Relaxed surfaces of MoNaSn6Ge24Te32 (Cm)

Miller indices refer to the conventional cell with roughly a = 17.6 Å, b = 16.9 Å, c = 12.2 Å, beta = 87.0°. A slab's termination, or an adsorbate's site, needn't be the most stable one. Unless it was free, the lattice is the bulk crystal's, which may come from another functional.

A (201) slab (48 Ge, 2 Mo, 2 Na, 12 Sn and 64 Te atoms, net moment 6 μB), relaxed in r2SCAN+rVV10 with the first 48 atoms held:
128
Lattice="16.9284 0 0 -8.4642 14.6459 0 0 0 29.2527" pbc="T T F"
Te 0 12.075 12.911
Te -1.988 8.677 12.981
Te 1.988 8.677 12.981
Te 2.142 1.297 13.072
Te 6.356 1.28 13.072
Te 10.573 1.28 13.072
Te 14.786 1.297 13.072
Te 0 4.943 13.084
Te 4.233 4.896 13.066
Te 8.464 4.929 13.07
Te 12.696 4.896 13.066
Te 6.382 8.616 13.08
Te 10.546 8.616 13.08
Te 8.464 12.219 13.072
Te -4.22 12.27 13.078
Te 4.22 12.27 13.078
Ge 4.269 0.082 14.497
Ge 12.66 0.082 14.497
Ge -2.125 3.697 14.521
Ge 2.125 3.697 14.521
Ge 6.352 3.663 14.506
Ge 10.577 3.663 14.506
Ge 8.464 7.326 14.538
Ge 0 7.36 14.513
Ge -6.346 11.039 14.524
Ge 6.346 11.039 14.524
Ge -2.098 11.061 14.494
Ge 2.098 11.061 14.494
Sn 0 0.04 14.719
Sn 4.269 7.347 14.714
Sn 12.66 7.347 14.714
Na 8.464 0.052 14.816
Te 0 2.474 16.721
Te 4.238 2.515 16.725
Te 12.69 2.515 16.725
Te -2.159 6.196 16.726
Te 2.159 6.196 16.726
Te -4.238 9.791 16.715
Te 0 9.849 16.742
Te 4.238 9.791 16.715
Te 8.464 9.846 16.727
Te -6.379 13.516 16.728
Te -2.071 13.542 16.711
Te 2.071 13.542 16.711
Te 6.379 13.516 16.728
Te 8.464 2.66 16.876
Te 6.459 6.123 16.855
Te 10.469 6.123 16.855
Na 0 5.243 7.638
Sn 8.464 4.935 7.784
Sn -4.056 12.136 7.91
Sn 4.056 12.136 7.91
Te 0 0.07 9.42
Te 6.366 3.719 9.38
Te 10.563 3.719 9.38
Te -2.049 3.792 9.381
Te 2.049 3.792 9.381
Te 8.464 7.367 9.383
Te -6.277 11.028 9.397
Te 6.277 11.028 9.397
Te -4.199 14.628 9.373
Te 4.199 14.628 9.373
Te 8.464 0.036 9.456
Te -4.199 7.366 9.451
Te 4.199 7.366 9.451
Te 0 7.515 9.645
Te -1.983 10.948 9.635
Te 1.983 10.948 9.635
Ge 0 2.55 10.813
Ge 6.302 6.162 10.841
Ge 10.627 6.162 10.841
Ge -6.391 13.51 10.843
Ge 6.391 13.51 10.843
Ge 8.464 2.439 10.881
Ge -2.104 6.131 10.886
Ge 2.104 6.131 10.886
Ge -4.216 9.716 10.917
Ge 4.216 9.716 10.917
Ge -2.058 13.521 10.927
Ge 2.058 13.521 10.927
Sn 4.181 2.512 11.15
Sn 12.748 2.512 11.15
Sn 8.464 9.805 11.201
Mo 0 9.78 11.304
Ge 2.111 1.283 18.128
Ge 6.358 1.261 18.13
Ge 10.57 1.261 18.13
Ge 14.817 1.283 18.128
Ge 4.204 4.941 18.131
Ge 12.725 4.941 18.131
Ge -2.114 8.628 18.148
Ge 2.114 8.628 18.148
Ge 6.332 8.65 18.136
Ge 10.596 8.65 18.136
Ge 0 12.31 18.141
Ge 8.464 12.295 18.143
Mo 8.464 4.955 18.55
Sn 0 4.947 18.612
Sn -4.217 12.29 18.601
Sn 4.217 12.29 18.601
Te 6.474 3.828 20.195
Te 10.454 3.828 20.195
Te 8.464 7.269 20.189
Te 0 0.08 20.287
Te 8.464 0.114 20.304
Te -4.257 7.395 20.298
Te 4.257 7.395 20.298
Te 4.241 0.14 20.426
Te 12.687 0.14 20.426
Te 2.174 3.714 20.425
Te 14.754 3.714 20.425
Te 0 7.464 20.438
Te -2.06 11.04 20.442
Te 2.06 11.04 20.442
Te 6.4 11.028 20.438
Te 10.529 11.028 20.438
Ge 0 2.545 21.703
Ge 8.464 2.586 21.671
Ge -2.093 6.163 21.712
Ge 2.093 6.163 21.712
Ge 6.399 6.168 21.675
Ge 10.529 6.168 21.675
Ge -4.237 9.884 21.718
Ge 4.237 9.884 21.718
Ge -6.318 13.487 21.707
Ge -2.149 13.496 21.719
Ge 2.149 13.496 21.719
Ge 6.318 13.487 21.707
